Relaxed structures: Pbam PbZrO3(001) on I4/mcm KN3(001)

1 cell of PbZrO3(001) on 2 of KN3(001), with [100] along [010]; the film is strained by +3.0% and +2.6% in the plane and −1.7% along its normal. The learned potential PET-MAD placed the film on the substrate, for up to three pairs of terminations. DFT then relaxed up to 6 Å on each side of the interface, with the rest of the substrate held and the rest of the film rigid, and the same atoms of each slab alone.

The interface (24 K, 72 N, 72 O, 24 Pb and 24 Zr atoms), relaxed in r2SCAN+rVV10:
216
Lattice="6.0584 0 0 0 12.1168 0 0 0 57.6" pbc="T T F"
N 0.84 2.202 6.601
N 0.008 3.033 6.592
N 5.23 3.86 6.587
N 0.84 8.26 6.601
N 0.008 9.091 6.592
N 5.23 9.919 6.587
K 6.056 0.003 8.013
K 3.036 3.035 8.016
K 6.056 6.061 8.013
K 3.036 9.093 8.016
N 5.229 2.196 9.728
N 6.057 3.029 9.724
N 0.827 3.861 9.724
N 5.229 8.254 9.728
N 6.057 9.087 9.724
N 0.827 9.92 9.724
N 3.033 0.002 9.817
N 2.201 0.833 9.813
N 3.862 5.228 9.807
N 3.033 6.061 9.817
N 2.201 6.891 9.813
N 3.862 11.286 9.807
K 0 0.005 11.529
K 3.028 3.033 11.531
K 0 6.063 11.529
K 3.028 9.091 11.531
N 3.029 0 13.273
N 3.865 0.836 13.273
N 0.836 2.193 13.273
N 0 3.029 13.273
N 5.223 3.865 13.273
N 2.193 5.223 13.273
N 3.029 6.058 13.273
N 3.865 6.894 13.273
N 0.836 8.252 13.273
N 0 9.088 13.273
N 5.223 9.923 13.273
N 2.193 11.281 13.273
K 0 0 15
K 3.029 3.029 15
K 0 6.058 15
K 3.029 9.088 15
N 3.029 0 16.727
N 2.193 0.836 16.727
N 5.223 2.193 16.727
N 0 3.029 16.727
N 0.836 3.865 16.727
N 3.865 5.223 16.727
N 3.029 6.058 16.727
N 2.193 6.894 16.727
N 5.223 8.252 16.727
N 0 9.088 16.727
N 0.836 9.923 16.727
N 3.865 11.281 16.727
K 0 0 18.453
K 3.029 3.029 18.453
K 0 6.058 18.453
K 3.029 9.088 18.453
N 3.029 0 20.18
N 3.865 0.836 20.18
N 0.836 2.193 20.18
N 0 3.029 20.18
N 5.223 3.865 20.18
N 2.193 5.223 20.18
N 3.029 6.058 20.18
N 3.865 6.894 20.18
N 0.836 8.252 20.18
N 0 9.088 20.18
N 5.223 9.923 20.18
N 2.193 11.281 20.18
K 3.031 3.029 21.948
K 0 6.06 21.907
K 0.002 12.114 21.906
K 3.031 9.087 21.958
N 3.036 0 23.673
N 2.213 0.841 23.673
N 5.224 2.198 23.653
N 0.001 3.025 23.65
N 0.837 3.853 23.653
N 3.851 5.216 23.677
N 3.029 6.057 23.672
N 2.206 6.896 23.677
N 5.226 8.253 23.672
N 0.001 9.084 23.668
N 0.835 9.914 23.67
N 3.858 11.276 23.681
K 0.018 0.009 25.319
K 6.057 6.028 25.322
K 3.019 3.033 25.597
K 3.02 9.093 25.615
N 3.051 0.021 26.715
N 3.96 0.754 26.706
N 2.145 5.345 26.7
N 3.054 6.079 26.715
N 3.963 6.812 26.734
N 2.14 11.406 26.729
O 0.022 3.053 28.434
O 0.025 9.112 28.51
O 3.053 9.109 28.492
O 3.05 3.05 28.591
Zr 4.587 1.684 28.925
Zr 1.523 4.424 28.928
Zr 4.608 7.753 28.918
Zr 1.505 10.473 28.922
O 0.113 0.036 29.078
O 5.99 6.068 29.073
O 3.116 0.048 29.331
O 2.984 6.049 29.331
Pb 1.415 1.257 30.716
Pb 4.696 4.85 30.716
O 4.77 1.9 30.848
O 1.33 4.202 30.849
Pb 1.774 7.333 30.813
O 4.39 7.947 30.85
Pb 4.34 10.892 30.813
O 1.715 10.267 30.852
O 0.155 0.081 32.583
O 5.95 6.022 32.587
O 2.916 6.139 32.574
O 3.188 12.082 32.57
Zr 4.486 1.592 32.881
Zr 1.62 4.512 32.88
Zr 4.683 7.635 32.891
Zr 1.427 10.589 32.891
O 3.051 3.051 33.098
O 0.026 9.11 33.133
O 0.021 3.054 33.236
O 3.055 9.111 33.239
O 4.758 1.181 34.889
Pb 1.151 1.575 34.89
Pb 4.956 4.535 34.888
O 1.347 4.918 34.889
O 4.377 7.244 34.888
Pb 1.926 7.628 34.888
Pb 4.182 10.586 34.889
O 1.73 10.979 34.889
O 0.021 3.054 36.541
O 3.053 9.109 36.538
O 3.048 3.047 36.735
O 0.022 9.113 36.736
Zr 4.462 1.559 36.899
Zr 1.643 4.545 36.9
Zr 4.672 7.618 36.9
Zr 1.435 10.603 36.9
O 0.193 0.12 37.148
O 5.917 5.986 37.146
O 2.886 6.178 37.146
O 3.221 12.041 37.148
Pb 1.202 1.424 38.913
O 4.88 1.849 38.915
O 1.226 4.256 38.914
Pb 4.904 4.68 38.915
Pb 1.878 7.483 38.915
O 4.256 7.907 38.916
O 1.851 10.312 38.915
Pb 4.232 10.739 38.916
O 0.192 0.12 40.681
O 5.913 5.982 40.684
O 2.883 6.181 40.686
O 3.223 12.041 40.683
Zr 4.464 1.559 40.93
Zr 1.642 4.543 40.93
Zr 4.672 7.619 40.93
Zr 1.434 10.604 40.93
O 3.049 3.048 41.092
O 0.024 9.112 41.096
O 0.021 3.054 41.289
O 3.055 9.111 41.291
O 4.758 1.181 42.941
Pb 1.151 1.575 42.943
Pb 4.956 4.535 42.94
O 1.347 4.918 42.941
O 4.377 7.244 42.941
Pb 1.926 7.628 42.941
Pb 4.182 10.586 42.942
O 1.73 10.979 42.941
O 0.021 3.054 44.594
O 3.053 9.109 44.591
O 3.048 3.047 44.788
O 0.022 9.113 44.789
Zr 4.462 1.559 44.952
Zr 1.643 4.545 44.953
Zr 4.672 7.618 44.953
Zr 1.435 10.603 44.953
O 0.193 0.12 45.201
O 5.917 5.986 45.199
O 2.886 6.178 45.199
O 3.221 12.041 45.2
Pb 1.181 1.391 46.955
O 4.885 1.74 46.978
O 1.22 4.361 46.979
Pb 4.92 4.721 46.957
Pb 1.895 7.447 46.957
O 4.252 7.8 46.979
O 1.86 10.414 46.979
Pb 4.214 10.775 46.955
O 0.404 0.215 48.839
O 5.706 5.888 48.841
O 2.677 6.271 48.84
O 3.432 11.942 48.843
Zr 4.508 1.651 49.039
Zr 1.594 4.452 49.041
Zr 4.623 7.711 49.042
Zr 1.48 10.511 49.04
O 3.049 3.048 49.174
O 0.02 9.114 49.176
O 0.021 3.051 49.275
O 3.05 9.106 49.276
Pb 1.06 1.216 50.914
Pb 5.044 4.886 50.918
Pb 2.016 7.275 50.922
Pb 4.092 10.944 50.918
O 4.843 1.039 50.965
O 1.261 5.067 50.966
O 4.289 7.096 50.967
O 1.816 11.122 50.965

The strained slab of Pbam PbZrO3(001) alone (72 O, 24 Pb and 24 Zr atoms), relaxed in r2SCAN+rVV10:
120
Lattice="6.0584 0 0 0 12.1168 0 0 0 35.84" pbc="T T F"
O 0.037 3.055 6.726
O 3.092 3.021 6.847
O 3.042 9.086 6.772
O 0.071 9.104 6.868
Zr 4.599 1.649 7.104
Zr 1.592 4.351 7.078
Zr 4.592 7.777 7.076
Zr 1.546 10.543 7.109
O 2.989 6.07 7.204
O 0.151 0.039 7.255
O 6.041 6.099 7.255
O 3.186 12.109 7.256
Pb 1.66 7.367 8.629
Pb 4.778 4.843 8.812
Pb 4.352 10.883 8.948
Pb 1.339 1.281 8.989
O 4.808 1.833 9.008
O 1.365 4.239 8.988
O 4.425 7.881 8.983
O 1.755 10.349 9.009
O 0.18 0.082 10.74
O 5.944 5.994 10.738
O 3.205 12.087 10.723
O 2.942 6.145 10.769
Zr 1.639 4.589 11.03
Zr 4.641 7.59 11.032
Zr 4.459 1.608 11.059
Zr 1.422 10.548 11.062
O 3.034 3.051 11.234
O 0.004 9.108 11.25
O 0.022 3.053 11.388
O 3.056 9.11 11.391
O 4.759 1.18 13.04
Pb 1.152 1.574 13.042
Pb 4.957 4.534 13.039
O 1.348 4.917 13.04
O 4.378 7.243 13.04
Pb 1.927 7.627 13.04
Pb 4.183 10.585 13.041
O 1.731 10.978 13.04
O 0.022 3.053 14.693
O 3.054 9.108 14.69
O 3.049 3.046 14.887
O 0.023 9.112 14.888
Zr 4.463 1.558 15.051
Zr 1.643 4.544 15.052
Zr 4.673 7.616 15.052
Zr 1.435 10.602 15.052
O 0.193 0.119 15.3
O 5.917 5.984 15.298
O 2.887 6.177 15.298
O 3.222 12.04 15.299
Pb 1.203 1.423 17.065
O 4.881 1.848 17.066
O 1.227 4.255 17.066
Pb 4.905 4.679 17.067
Pb 1.879 7.482 17.067
O 4.256 7.905 17.067
O 1.852 10.311 17.067
Pb 4.233 10.738 17.068
O 0.193 0.119 18.832
O 5.914 5.981 18.836
O 2.883 6.179 18.838
O 3.223 12.04 18.834
Zr 4.465 1.558 19.082
Zr 1.643 4.542 19.082
Zr 4.673 7.618 19.082
Zr 1.435 10.602 19.082
O 3.05 3.047 19.244
O 0.025 9.111 19.247
O 0.022 3.053 19.441
O 3.056 9.11 19.443
O 4.759 1.18 21.093
Pb 1.152 1.574 21.095
Pb 4.957 4.534 21.092
O 1.348 4.917 21.093
O 4.378 7.243 21.093
Pb 1.927 7.627 21.093
Pb 4.183 10.585 21.093
O 1.731 10.978 21.093
O 0.022 3.053 22.746
O 3.054 9.108 22.743
O 3.049 3.046 22.939
O 0.023 9.112 22.941
Zr 4.463 1.558 23.104
Zr 1.643 4.544 23.105
Zr 4.673 7.616 23.105
Zr 1.435 10.602 23.105
O 0.193 0.119 23.353
O 5.917 5.984 23.35
O 2.887 6.177 23.351
O 3.222 12.04 23.352
Pb 1.181 1.39 25.106
O 4.886 1.739 25.13
O 1.221 4.36 25.131
Pb 4.921 4.72 25.109
Pb 1.895 7.446 25.109
O 4.253 7.799 25.131
O 1.861 10.413 25.13
Pb 4.214 10.774 25.107
O 0.405 0.214 26.991
O 5.707 5.887 26.993
O 2.678 6.27 26.991
O 3.432 11.941 26.994
Zr 4.509 1.65 27.191
Zr 1.595 4.45 27.193
Zr 4.624 7.71 27.194
Zr 1.481 10.509 27.192
O 3.05 3.047 27.326
O 0.021 9.112 27.328
O 0.022 3.05 27.426
O 3.051 9.105 27.428
O 4.844 1.038 29.116
Pb 1.061 1.215 29.066
Pb 5.045 4.885 29.069
O 1.262 5.066 29.118
O 4.29 7.095 29.119
Pb 2.017 7.274 29.074
Pb 4.093 10.943 29.07
O 1.817 11.121 29.117

The interface (24 K, 72 N, 72 O, 24 Pb and 24 Zr atoms), relaxed in r2SCAN+rVV10:
216
Lattice="6.0584 0 0 0 12.1168 0 0 0 57.6" pbc="T T F"
N 0.84 2.202 6.597
N 0.008 3.033 6.589
N 5.23 3.86 6.583
N 0.84 8.26 6.597
N 0.008 9.091 6.589
N 5.23 9.919 6.583
K 6.056 0.003 8.01
K 3.036 3.035 8.013
K 6.056 6.061 8.01
K 3.036 9.093 8.013
N 5.229 2.196 9.724
N 6.057 3.029 9.721
N 0.827 3.861 9.72
N 5.229 8.254 9.724
N 6.057 9.087 9.721
N 0.827 9.92 9.72
N 3.033 0.002 9.814
N 2.201 0.833 9.81
N 3.862 5.228 9.803
N 3.033 6.061 9.814
N 2.201 6.891 9.81
N 3.862 11.286 9.803
K 0 0.005 11.526
K 3.028 3.033 11.527
K 0 6.063 11.526
K 3.028 9.091 11.527
N 3.029 0 13.269
N 3.865 0.836 13.269
N 0.836 2.193 13.269
N 0 3.029 13.269
N 5.223 3.865 13.269
N 2.193 5.223 13.269
N 3.029 6.058 13.269
N 3.865 6.894 13.269
N 0.836 8.252 13.269
N 0 9.088 13.269
N 5.223 9.923 13.269
N 2.193 11.281 13.269
K 0 0 14.996
K 3.029 3.029 14.996
K 0 6.058 14.996
K 3.029 9.088 14.996
N 3.029 0 16.723
N 2.193 0.836 16.723
N 5.223 2.193 16.723
N 0 3.029 16.723
N 0.836 3.865 16.723
N 3.865 5.223 16.723
N 3.029 6.058 16.723
N 2.193 6.894 16.723
N 5.223 8.252 16.723
N 0 9.088 16.723
N 0.836 9.923 16.723
N 3.865 11.281 16.723
K 0 0 18.45
K 3.029 3.029 18.45
K 0 6.058 18.45
K 3.029 9.088 18.45
N 3.029 0 20.177
N 3.865 0.836 20.177
N 0.836 2.193 20.177
N 0 3.029 20.177
N 5.223 3.865 20.177
N 2.193 5.223 20.177
N 3.029 6.058 20.177
N 3.865 6.894 20.177
N 0.836 8.252 20.177
N 0 9.088 20.177
N 5.223 9.923 20.177
N 2.193 11.281 20.177
K 3.032 3.028 21.95
K 0.002 6.058 21.909
K 0.002 12.115 21.907
K 3.033 9.087 21.951
N 2.213 0.834 23.671
N 5.229 2.195 23.658
N 0.004 3.026 23.651
N 0.839 3.855 23.654
N 3.858 5.212 23.679
N 3.037 6.054 23.675
N 2.213 6.893 23.675
N 5.23 8.252 23.662
N 0.005 9.083 23.654
N 0.84 9.912 23.652
N 3.859 11.271 23.676
N 3.037 12.112 23.671
K 0.011 6.051 25.329
K 0.011 12.111 25.324
K 3.029 3.031 25.589
K 3.045 9.064 25.593
N 3.94 0.737 26.698
N 2.131 5.312 26.722
N 3.039 6.047 26.725
N 3.948 6.78 26.722
N 2.141 11.363 26.697
N 3.04 12.109 26.695
O 0.001 2.989 28.46
O 3.024 3.044 28.543
O 0.028 9.1 28.462
O 3.064 9.054 28.534
Zr 4.493 1.686 28.921
Zr 1.398 4.422 28.912
Zr 4.679 7.677 28.909
Zr 1.586 10.411 28.921
O 0.009 6.045 28.963
O 0.019 12.101 29.146
O 3.039 6.049 29.331
O 3.046 12.107 29.317
Pb 1.404 1.222 30.689
Pb 4.669 10.877 30.69
O 4.63 1.898 30.847
O 1.55 4.183 30.841
Pb 4.292 4.766 30.81
Pb 1.787 7.333 30.815
O 4.529 7.911 30.84
O 1.472 10.187 30.846
O 0.021 12.104 32.449
O 3.04 6.047 32.456
O 3.048 12.102 32.624
O 0.012 6.046 32.673
Zr 4.485 1.507 32.872
Zr 1.417 4.509 32.887
Zr 4.665 7.591 32.886
Zr 1.601 10.59 32.87
O 3.165 3.088 33.148
O 2.922 9.001 33.149
O 0.118 2.96 33.197
O 5.97 9.133 33.195
O 4.871 1.189 34.882
Pb 1.193 1.617 34.882
Pb 4.222 4.418 34.879
O 1.841 4.844 34.881
O 4.246 7.25 34.881
Pb 1.865 7.674 34.881
Pb 4.898 10.477 34.882
O 1.217 10.901 34.882
O 0.184 2.918 36.649
O 3.212 3.115 36.647
O 2.874 8.976 36.651
O 5.902 9.175 36.652
Zr 4.454 1.481 36.897
Zr 1.426 4.554 36.897
Zr 4.662 7.537 36.897
Zr 1.634 10.613 36.896
O 0.011 6.042 37.059
O 3.044 12.106 37.062
O 3.041 6.048 37.256
O 0.017 12.105 37.258
Pb 1.143 1.464 38.908
O 4.75 1.857 38.908
O 1.719 4.175 38.908
Pb 4.171 4.569 38.909
Pb 1.917 7.529 38.907
O 4.367 7.913 38.908
O 1.339 10.239 38.907
Pb 4.946 10.622 38.907
O 3.041 6.048 40.56
O 0.014 12.104 40.557
O 0.009 6.041 40.754
O 3.042 12.107 40.755
Zr 4.455 1.48 40.919
Zr 1.423 4.553 40.918
Zr 4.662 7.539 40.919
Zr 1.633 10.612 40.919
O 0.182 2.919 41.167
O 3.212 3.115 41.167
O 2.878 8.98 41.165
O 5.906 9.172 41.165
O 4.871 1.189 42.934
Pb 1.193 1.617 42.935
Pb 4.222 4.418 42.932
O 1.841 4.844 42.934
O 4.246 7.25 42.934
Pb 1.865 7.674 42.934
Pb 4.898 10.477 42.934
O 1.217 10.901 42.935
O 0.184 2.918 44.702
O 3.212 3.115 44.7
O 2.874 8.976 44.703
O 5.902 9.175 44.705
Zr 4.454 1.481 44.949
Zr 1.426 4.554 44.949
Zr 4.662 7.537 44.949
Zr 1.634 10.613 44.949
O 0.011 6.042 45.111
O 3.044 12.106 45.115
O 3.041 6.048 45.308
O 0.017 12.105 45.31
Pb 1.945 7.526 46.944
Pb 4.973 10.637 46.943
Pb 1.11 1.461 46.957
O 4.737 1.848 46.967
O 1.706 4.181 46.967
Pb 4.138 4.579 46.954
O 4.383 7.898 46.968
O 1.356 10.248 46.968
O 3.028 6.052 48.514
O 0.001 12.093 48.515
O 0 6.032 48.948
O 3.038 12.111 48.946
Zr 4.464 1.518 49.006
Zr 1.433 4.518 49.005
Zr 4.647 7.577 49.008
Zr 1.62 10.576 49.007
O 0.275 2.821 49.243
O 3.303 3.209 49.245
O 2.802 8.899 49.247
O 5.834 9.246 49.252
O 4.999 0.986 50.924
O 1.971 5.05 50.923
O 4.109 7.029 50.922
Pb 4.945 10.755 50.948
O 1.083 11.126 50.922
Pb 1.138 1.35 50.973
Pb 4.169 4.686 50.966
Pb 1.913 7.395 50.951

The strained slab of Pbam PbZrO3(001) alone (72 O, 24 Pb and 24 Zr atoms), relaxed in r2SCAN+rVV10:
120
Lattice="6.0584 0 0 0 12.1168 0 0 0 35.84" pbc="T T F"
O 0.061 2.989 6.73
O 3.091 3.04 6.732
O 0.198 6.11 6.928
O 3.11 9.035 6.912
O 0.081 9.107 6.911
O 3.225 12.034 6.928
Zr 4.544 1.681 7.022
Zr 1.513 4.347 7.021
Zr 4.661 7.447 7.025
Zr 1.629 10.701 7.025
O 3.105 6.071 7.072
O 0.07 12.069 7.062
Pb 1.652 7.576 8.293
Pb 4.68 10.574 8.292
O 4.656 7.641 8.938
O 1.622 10.502 8.937
O 4.7 1.757 8.955
O 1.669 4.27 8.955
Pb 1.202 1.414 9.247
Pb 4.227 4.626 9.231
O 0.03 0.02 10.708
O 3.059 6.01 10.705
O 2.928 0.075 10.917
O 5.959 5.958 10.92
Zr 4.445 1.377 11.014
Zr 1.416 4.656 11.013
Zr 4.594 7.597 11.003
Zr 1.564 10.552 11.002
O 0.31 2.87 11.143
O 3.337 3.158 11.145
O 2.947 9.021 11.279
O 5.976 9.126 11.281
O 4.875 1.188 13.019
Pb 1.197 1.615 13.02
Pb 4.226 4.416 13.016
O 1.845 4.842 13.018
O 4.249 7.249 13.018
Pb 1.869 7.672 13.018
Pb 4.901 10.476 13.019
O 1.22 10.899 13.019
O 0.187 2.917 14.786
O 3.215 3.113 14.784
O 2.878 8.975 14.788
O 5.906 9.173 14.789
Zr 4.457 1.48 15.034
Zr 1.429 4.552 15.034
Zr 4.665 7.536 15.034
Zr 1.637 10.612 15.033
O 0.014 6.041 15.196
O 3.047 12.105 15.199
O 3.044 6.046 15.393
O 0.02 12.104 15.395
Pb 1.147 1.462 17.045
O 4.754 1.855 17.045
O 1.723 4.174 17.045
Pb 4.174 4.568 17.047
Pb 1.921 7.528 17.044
O 4.371 7.911 17.045
O 1.342 10.237 17.045
Pb 4.949 10.621 17.044
O 3.045 6.047 18.698
O 0.018 12.102 18.694
O 0.012 6.04 18.891
O 3.045 12.106 18.893
Zr 4.458 1.479 19.056
Zr 1.427 4.552 19.055
Zr 4.666 7.538 19.056
Zr 1.637 10.61 19.056
O 0.186 2.917 19.304
O 3.216 3.113 19.304
O 2.881 8.978 19.302
O 5.91 9.171 19.302
O 4.875 1.188 21.072
Pb 1.197 1.615 21.072
Pb 4.226 4.416 21.069
O 1.845 4.842 21.071
O 4.249 7.249 21.071
Pb 1.869 7.672 21.071
Pb 4.901 10.476 21.072
O 1.22 10.899 21.072
O 0.187 2.917 22.839
O 3.215 3.113 22.837
O 2.878 8.975 22.84
O 5.906 9.173 22.842
Zr 4.457 1.48 23.087
Zr 1.429 4.552 23.086
Zr 4.665 7.536 23.087
Zr 1.637 10.612 23.086
O 0.014 6.041 23.248
O 3.047 12.105 23.252
O 3.044 6.046 23.445
O 0.02 12.104 23.448
Pb 1.113 1.46 25.094
O 4.741 1.847 25.105
O 1.71 4.18 25.104
Pb 4.141 4.577 25.091
Pb 1.948 7.524 25.081
O 4.386 7.897 25.105
O 1.359 10.247 25.105
Pb 4.977 10.635 25.08
O 3.031 6.05 26.651
O 0.004 12.091 26.652
Zr 4.468 1.517 27.143
Zr 1.436 4.516 27.142
O 0.004 6.03 27.085
Zr 4.651 7.575 27.145
Zr 1.623 10.575 27.144
O 3.042 12.11 27.083
O 0.278 2.819 27.381
O 3.307 3.207 27.382
O 2.805 8.897 27.384
O 5.838 9.245 27.389
O 5.003 0.984 29.061
Pb 1.141 1.348 29.11
Pb 4.172 4.685 29.104
O 1.974 5.048 29.06
O 4.113 7.027 29.059
Pb 1.916 7.393 29.088
Pb 4.949 10.754 29.085
O 1.087 11.124 29.06

The interface (24 K, 72 N, 72 O, 24 Pb and 24 Zr atoms), relaxed in r2SCAN+rVV10:
216
Lattice="6.0584 0 0 0 12.1168 0 0 0 60.48" pbc="T T F"
N 0.84 2.202 7.712
N 0.008 3.033 7.704
N 5.23 3.86 7.698
N 0.84 8.26 7.712
N 0.008 9.091 7.704
N 5.23 9.919 7.698
K 6.056 0.003 9.125
K 3.036 3.035 9.128
K 6.056 6.061 9.125
K 3.036 9.093 9.128
N 5.229 2.196 10.839
N 6.057 3.029 10.836
N 0.827 3.861 10.835
N 5.229 8.254 10.839
N 6.057 9.087 10.836
N 0.827 9.92 10.835
N 3.033 0.002 10.929
N 2.201 0.833 10.925
N 3.862 5.228 10.918
N 3.033 6.061 10.929
N 2.201 6.891 10.925
N 3.862 11.286 10.918
K 0 0.005 12.641
K 3.028 3.033 12.642
K 0 6.063 12.641
K 3.028 9.091 12.642
N 3.029 0 14.385
N 3.865 0.836 14.385
N 0.836 2.193 14.385
N 0 3.029 14.385
N 5.223 3.865 14.385
N 2.193 5.223 14.385
N 3.029 6.058 14.385
N 3.865 6.894 14.385
N 0.836 8.252 14.385
N 0 9.088 14.385
N 5.223 9.923 14.385
N 2.193 11.281 14.385
K 0 0 16.111
K 3.029 3.029 16.111
K 0 6.058 16.111
K 3.029 9.088 16.111
N 3.029 0 17.838
N 2.193 0.836 17.838
N 5.223 2.193 17.838
N 0 3.029 17.838
N 0.836 3.865 17.838
N 3.865 5.223 17.838
N 3.029 6.058 17.838
N 2.193 6.894 17.838
N 5.223 8.252 17.838
N 0 9.088 17.838
N 0.836 9.923 17.838
N 3.865 11.281 17.838
K 0 0 19.565
K 3.029 3.029 19.565
K 0 6.058 19.565
K 3.029 9.088 19.565
N 3.029 0 21.292
N 3.865 0.836 21.292
N 0.836 2.193 21.292
N 0 3.029 21.292
N 5.223 3.865 21.292
N 2.193 5.223 21.292
N 3.029 6.058 21.292
N 3.865 6.894 21.292
N 0.836 8.252 21.292
N 0 9.088 21.292
N 5.223 9.923 21.292
N 2.193 11.281 21.292
K 3.041 3.029 23.04
K 0.019 6.053 23.032
K 3.038 9.088 23.034
K 0.008 12.113 23.032
N 5.244 8.239 24.731
N 0.012 9.075 24.741
N 3.04 0.006 24.778
N 2.212 0.84 24.784
N 5.239 2.192 24.758
N 0.019 3.016 24.768
N 0.859 3.841 24.785
N 3.916 5.226 24.78
N 3.085 6.058 24.77
N 2.252 6.889 24.764
N 0.841 9.913 24.759
N 3.868 11.287 24.778
K 0.148 6.008 26.536
K 0.009 12.07 26.524
K 3.031 3.069 26.578
K 3.002 9.115 26.552
N 2.486 5.42 27.826
N 2.267 11.403 27.814
N 3.115 0.099 27.86
N 3.963 0.909 27.9
N 3.323 6.248 27.852
N 4.155 7.073 27.874
O 1.482 8.367 30.448
Pb 4.577 2.045 30.539
O 2.341 2.317 30.459
O 4.48 4.42 30.464
O 5.385 10.514 30.452
Pb 2.233 4.675 30.597
Pb 5.28 8.145 30.604
Pb 1.587 10.725 30.613
O 0.587 0.198 32.248
O 3.636 0.533 32.219
O 3.248 6.263 32.228
O 0.202 6.565 32.233
Zr 1.795 1.835 32.395
Zr 5.038 4.923 32.384
Zr 2.023 7.88 32.382
O 3.431 9.44 32.431
Zr 4.841 10.999 32.381
O 0.38 3.367 32.456
O 3.4 3.397 32.815
O 0.396 9.439 32.779
O 2.105 1.533 34.438
Pb 4.509 1.901 34.448
O 4.753 5.218 34.437
O 1.726 7.613 34.433
O 5.127 11.272 34.433
Pb 2.344 4.862 34.465
Pb 5.379 7.949 34.452
Pb 1.477 10.921 34.462
O 3.426 3.383 36.092
O 0.399 9.438 36.089
O 0.394 3.376 36.286
O 3.427 9.443 36.288
Zr 1.808 1.888 36.45
Zr 5.048 4.874 36.451
Zr 2.019 7.947 36.451
Zr 4.84 10.932 36.451
O 0.568 0.254 36.699
O 3.598 0.45 36.699
O 3.263 6.315 36.697
O 0.233 6.507 36.697
Pb 4.607 1.753 38.464
O 2.227 2.179 38.466
O 4.631 4.585 38.466
Pb 2.251 5.009 38.466
Pb 5.283 7.812 38.466
O 1.602 8.236 38.467
O 5.256 10.641 38.466
Pb 1.578 11.068 38.467
O 0.569 0.253 40.234
O 3.597 0.45 40.232
O 3.259 6.311 40.235
O 0.229 6.51 40.237
Zr 1.811 1.889 40.481
Zr 5.047 4.872 40.481
Zr 2.019 7.948 40.481
Zr 4.839 10.933 40.481
O 0.396 3.377 40.643
O 3.429 9.441 40.647
O 3.426 3.383 40.84
O 0.402 9.44 40.842
O 2.104 1.51 42.493
Pb 4.556 1.904 42.494
Pb 2.303 4.864 42.491
O 4.753 5.248 42.492
O 1.724 7.573 42.492
Pb 5.331 7.957 42.492
Pb 1.528 10.915 42.493
O 5.135 11.309 42.493
O 3.426 3.383 44.145
O 0.399 9.438 44.142
O 0.394 3.376 44.339
O 3.427 9.443 44.34
Zr 1.808 1.888 44.503
Zr 5.048 4.874 44.504
Zr 2.019 7.947 44.504
Zr 4.84 10.932 44.504
O 3.263 6.315 44.75
O 0.233 6.507 44.75
O 0.568 0.254 44.751
O 3.598 0.45 44.752
Pb 4.607 1.753 46.517
O 2.227 2.179 46.518
O 4.631 4.585 46.518
Pb 2.251 5.009 46.519
Pb 5.283 7.812 46.519
O 1.602 8.236 46.519
O 5.256 10.641 46.519
Pb 1.578 11.068 46.52
O 0.569 0.253 48.286
O 3.597 0.45 48.284
O 3.259 6.311 48.288
O 0.229 6.51 48.289
Zr 1.809 1.881 48.522
Zr 5.045 4.886 48.523
Zr 2.019 7.941 48.524
Zr 4.841 10.949 48.522
O 0.398 3.382 48.64
O 3.435 9.438 48.641
O 3.425 3.384 48.983
O 0.404 9.437 48.984
O 1.907 1.601 50.581
O 4.944 5.156 50.583
O 1.922 7.656 50.583
O 4.94 11.205 50.584
Pb 2.235 4.707 50.733
Pb 5.263 8.131 50.723
Pb 4.623 2.067 50.753
Pb 1.594 10.768 50.758
O 3.419 3.379 52.24
O 0.403 9.433 52.241
Zr 1.73 1.737 52.493
O 0.387 3.372 52.524
Zr 5.12 5.04 52.497
Zr 2.09 7.788 52.495
O 3.422 9.443 52.528
Zr 4.759 11.089 52.498
O 0.37 0.272 52.742
O 3.397 0.426 52.743
O 3.462 6.337 52.754
O 0.434 6.479 52.755
